Computed properties of RbK2AgO2 (I4/mmm)

RbK2AgO2 was derived from CsK2AgO2 (I4mm; itself a constructed crystal) by replacing Cs by Rb.

We optimised the atoms and lattice with plane-wave r2SCAN in VASP, keeping the symmetry. For comparison we relaxed it with the hybrid HSE06 (VASP) and PBEsol (Quantum ESPRESSO).

Computing times, on virtual CPUs of a shared Intel Xeon server
Method | k-points | One run
r2SCAN (VASP) | 6×6×6 | not given
PBEsol (Quantum ESPRESSO) | 6×6×6 | 3 min on 2 CPUs
v2-sregTM (VASP) | 6×6×6 | not given
r2SCAN+D3(BJ) (VASP) | 6×6×6 | not given
HSE12s (VASP) | 3×3×3 | not given
HSE06 (VASP) | 3×3×3 | not given
One run is the wall time to compute the 6-atom cell from scratch, at fixed geometry with those k-points, plus any analysis of its bands, orbitals and charges, which differs between methods. Semilocal runs correct the energies, forces and stresses of HSE12s (VASP) and HSE06 (VASP) for a coarse k-mesh, and a single run's time leaves them out.

For the thermal conductivity, force constants were fitted to randomly displaced supercells, with k-meshes of their own, for the phonons' Boltzmann equation with three-phonon, four-phonon and isotope scattering. The crystal is perfect, ordered and at its 0 K volume, and conduction and scattering by electrons are left out. With r2SCAN or PBEsol, half of about 90 measured crystals came within a fifth and nine in ten within a factor of 2, not counting the softest and most anharmonic, for which no value is given. Heat that tunnels between modes is added, by Wigner's formula. Where no program gave Born charges under r2SCAN, PBEsol's were used, which in eleven tests changed a value by up to 4%. A random alloy can conduct several times less than an ordered one, and tens of times less if its masses differ widely. The HSE06 k-mesh is coarse, which can put its gap about 0.05 eV off.

Property | r2SCAN | HSE06 | PBEsol
Band gap (eV) | 1.78 | 2.64 | 1.46
Formation energy (eV/atom) | −1.062 | −0.899 | −0.955
Volume per atom (Å³) | 23.06 | 23.48 | 22.61
Mean lattice thermal conductivity at 300 K (W/(m K)) | 1.46 | n/a | 1.40

In r2SCAN the gap is indirect; the valence edge is mainly O p and Ag d.

At 0 K, r2SCAN finds no imaginary vibration at the zone centre, though the machine-learned potential PET-OMat-S finds it unstable, with imaginary vibration in a supercell of 48 atoms (down to 29i cm⁻¹).

Tetragonal, I4/mmm (No. 139), with a = 5.389 Å, c = 9.529 Å
O 4e (0, 0, 0.290)
K 4d (0, 1/2, 1/4)
Ag 2b (0, 0, 1/2)
Rb 2a (0, 0, 0)